Relaxed point defects in ScHf5N4 (C2/m)

Each is one defect in a periodic cell, named by the atoms that it adds and removes. Nearby atoms may have rearranged, and its site needn't be the most stable one. Unless it was free, the lattice is the bulk crystal's, which may come from another functional.

Pd in place of one Sc atom (Hf30N24PdSc5), relaxed in r2SCAN:
60
Lattice="5.2096 -4.8438 6.2962 5.2096 4.8438 6.2962 -3.1993 0 12.6114" pbc="T T T"
N 3.109 -1.628 5.631
N 3.109 1.633 5.631
Sc 5.206 -1.623 6.299
Sc -1.594 0.002 6.314
Sc 5.206 1.628 6.299
N 0.57 0.002 6.701
Hf 2.775 -3.258 7.123
Hf 2.734 0.003 7.126
N 4.759 0.002 7.881
N 4.715 -3.129 8.046
N 4.715 3.133 8.046
Hf 0.349 -1.62 8.275
Hf 0.349 1.625 8.275
Hf 6.799 -3.233 8.384
Hf 6.851 0.002 8.388
Hf 6.799 3.238 8.384
Hf 4.091 -1.586 9.438
Hf 4.092 1.59 9.438
Hf -2.114 0.002 9.485
Hf 1.654 0.002 10.657
N 3.887 -3.229 11.008
N 3.867 0.002 11.022
N 3.887 3.233 11.008
Hf 6.058 -3.225 11.504
Hf 6.011 0.002 11.485
Hf 6.058 3.229 11.504
Hf -0.724 -1.605 11.798
Hf -0.724 1.61 11.798
N 8.199 0.003 11.881
Pd -3.004 0.001 12.136
N 1.432 -1.621 12.232
N 1.432 1.626 12.232
Sc 3.614 -1.625 12.609
Sc 3.614 1.63 12.608
N 5.801 -1.615 12.998
N 5.801 1.619 12.998
Hf 7.985 -1.582 13.419
N -0.97 0.003 13.432
Hf 1.172 -3.235 13.728
Hf 1.221 0.002 13.719
Hf 1.172 3.24 13.728
N 3.35 -3.232 14.22
N 3.366 0.002 14.202
N 3.35 3.237 14.22
Hf 5.572 0.002 14.566
Hf 9.331 0.002 15.715
Hf 3.115 -1.58 15.776
Hf 3.114 1.584 15.776
Hf 0.375 -3.238 16.821
Hf 0.351 0.003 16.826
Hf 0.375 3.243 16.821
Hf 6.882 -1.614 16.951
Hf 6.882 1.619 16.952
N 2.481 -3.044 17.193
N 2.482 3.049 17.193
N 2.455 0.002 17.342
Hf 4.494 0.002 18.093
N 6.658 0.002 18.521
N 4.107 -1.627 19.578
N 4.107 1.631 19.578

Pd in place of one Hf atom (Hf29N24PdSc6), relaxed in r2SCAN:
60
Lattice="5.2096 -4.8438 6.2962 5.2096 4.8438 6.2962 -3.1993 0 12.6114" pbc="T T T"
Hf 3.422 -3.184 4.288
Hf 3.422 3.189 4.288
N 3.029 -1.688 5.834
N 3.029 1.692 5.834
Sc -1.582 0.002 6.314
N 0.594 0.002 6.785
Hf 2.772 0.002 7.189
N 4.831 -3.215 7.895
N 4.85 0.002 7.873
N 4.831 3.22 7.895
Hf 0.236 -1.612 8.327
Hf 0.236 1.616 8.327
Hf 4.368 -1.617 9.443
Hf 4.368 1.621 9.443
Hf -2.349 0.002 9.489
Hf 1.778 0.002 10.599
N 3.947 -3.224 11.021
N 3.944 0.002 10.998
N 3.947 3.228 11.02
Hf 6.102 -3.24 11.58
Hf 6.061 0.002 11.606
Hf 6.102 3.244 11.58
N 8.267 0.002 12.048
N 1.463 -1.607 12.114
N 1.463 1.612 12.114
Sc 3.615 -1.617 12.614
Sc 10.398 0.002 12.606
Sc 3.615 1.621 12.614
N 5.76 -1.622 13.095
N 5.76 1.626 13.095
N -1.072 0.002 13.166
Hf 1.161 -3.224 13.634
Hf 7.937 -1.573 13.602
Hf 1.147 0.003 13.619
Hf 7.937 1.577 13.602
Hf 1.161 3.229 13.634
N 3.285 -3.223 14.221
N 3.276 0.002 14.227
N 3.285 3.228 14.22
Hf 5.458 0.002 14.629
Hf -1.439 -1.585 14.665
Hf -1.439 1.59 14.665
Hf 2.853 -1.586 15.795
Hf 9.562 0.002 15.759
Hf 2.852 1.591 15.795
Pd 0.303 0.004 16.214
Hf 7.001 -1.611 16.895
Hf 7.001 1.616 16.895
N 2.358 -3.204 17.318
N 2.502 0.002 17.305
N 2.358 3.209 17.318
Hf 4.476 -3.222 17.97
Hf 4.522 0.003 17.985
Hf 4.476 3.227 17.97
N 6.699 0.002 18.424
Sc 2.003 -1.595 18.892
Sc 2.003 1.599 18.891
N 4.147 -1.614 19.463
N 4.147 1.619 19.464
Hf 3.805 0.002 20.956

Pd in place of one N atom (Hf30N23PdSc6), relaxed in r2SCAN:
60
Lattice="5.2096 -4.8438 6.2962 5.2096 4.8438 6.2962 -3.1993 0 12.6114" pbc="T T T"
N 3.092 -1.597 5.621
N 3.092 1.601 5.62
N 0.551 0.002 6.723
Hf 2.714 0.002 7.082
N 4.715 0.002 7.828
N 4.718 -3.175 7.891
N 4.718 3.179 7.891
Hf 0.322 -1.609 8.28
Hf 0.322 1.614 8.28
Hf 6.807 0.002 8.366
Hf 6.697 -2.79 8.583
Hf 6.697 2.795 8.583
Hf 4.079 -1.59 9.401
Hf 4.078 1.595 9.401
Hf -2.146 0.002 9.521
Hf 1.68 0.002 10.612
N 3.881 -3.237 10.998
N 3.909 0.002 10.966
N 3.881 3.241 10.998
Hf 6.079 0.002 11.439
Hf 6.036 -3.217 11.517
Hf 6.036 3.222 11.517
N 8.311 0.003 11.919
N 1.484 -1.634 12.196
N 1.484 1.639 12.196
Sc 3.603 -4.841 12.61
Sc 3.658 -1.646 12.575
Sc 10.379 0.002 12.562
Sc 3.658 1.65 12.575
N 5.786 -1.605 12.988
N 5.786 1.61 12.988
Hf 7.934 -1.612 13.41
Hf 7.934 1.617 13.41
Hf 1.47 0.002 13.648
Hf 1.168 -3.202 13.722
Hf 1.168 3.207 13.723
Pd -0.928 0.002 13.946
N 3.347 -3.238 14.217
N 3.478 0.002 14.191
N 3.348 3.242 14.217
Hf 5.576 0.002 14.559
Hf 9.405 0.002 15.683
Hf 3.079 -1.618 15.801
Hf 3.079 1.623 15.801
Hf 0.28 0.002 16.655
Hf 0.37 -3.22 16.811
Hf 0.37 3.224 16.812
Hf 6.924 -1.596 16.92
Hf 6.924 1.6 16.92
N 2.476 -3.219 17.336
N 2.437 0.002 17.278
N 2.476 3.223 17.336
Hf 4.52 -3.171 18.014
Hf 4.508 0.002 18.028
Hf 4.52 3.176 18.014
N 6.661 0.002 18.527
Sc 1.991 -1.583 18.838
Sc 1.991 1.587 18.838
N 4.131 -1.555 19.507
N 4.131 1.56 19.507
